Relaxed crystal structures

Ba5GaI4 (I4/m), relaxed in r2SCAN+rVV10:
{"group": "I4/m", "cell": {"a": 11.09, "c": 6.952}, "sites": [["Ba", "2a", 0, 0, 0], ["Ba", "8h", 0.2233, 0.4016, 0], ["Ga", "2b", 0, 0, 0.5], ["I", "8h", 0.0903, 0.6901, 0]]}

BaGaBi2 (C2/c), relaxed in r2SCAN+rVV10:
{"group": "C2/c", "cell": {"a": 6.767, "b": 13.019, "c": 6.726, "beta": 118.47}, "sites": [["Ba", "4e", 0, 0.1373, 0.25], ["Ga", "4e", 0, 0.7259, 0.25], ["Bi", "8f", 0.1908, 0.3916, 0.1434]]}

BaGaBi2 (Cmcm), relaxed in r2SCAN+rVV10:
{"group": "Cmcm", "cell": {"a": 4.48, "b": 26.21, "c": 4.646}, "sites": [["Ba", "4c", 0, 0.8647, 0.25], ["Ga", "4c", 0, 0.0206, 0.25], ["Bi", "4c", 0, 0.582, 0.25], ["Bi", "4c", 0, 0.2427, 0.25]]}

BaZnGa (Imm2), relaxed in r2SCAN+rVV10:
{"group": "Imm2", "cell": {"a": 4.801, "b": 8.125, "c": 7.841}, "sites": [["Ba", "2a", 0, 0, 0], ["Ba", "2b", 0, 0.5, 0.1058], ["Zn", "4d", 0, 0.1933, 0.3929], ["Ga", "4d", 0, 0.3268, 0.7229]]}

BaZnGa (P-6m2), relaxed in r2SCAN+rVV10:
{"group": "P-6m2", "cell": {"a": 4.374, "c": 5.09}, "sites": [["Ba", "1a", 0, 0, 0], ["Zn", "1d", "1/3", "2/3", 0.5], ["Ga", "1f", "2/3", "1/3", 0.5]]}

Ba2GaGe (Amm2), relaxed in r2SCAN+rVV10:
{"group": "Amm2", "cell": {"a": 4.343, "b": 4.979, "c": 12.416}, "sites": [["Ba", "2a", 0, 0, 0], ["Ba", "2b", 0.5, 0, 0.2792], ["Ga", "2a", 0, 0, 0.6997], ["Ge", "2b", 0.5, 0, 0.5774]]}
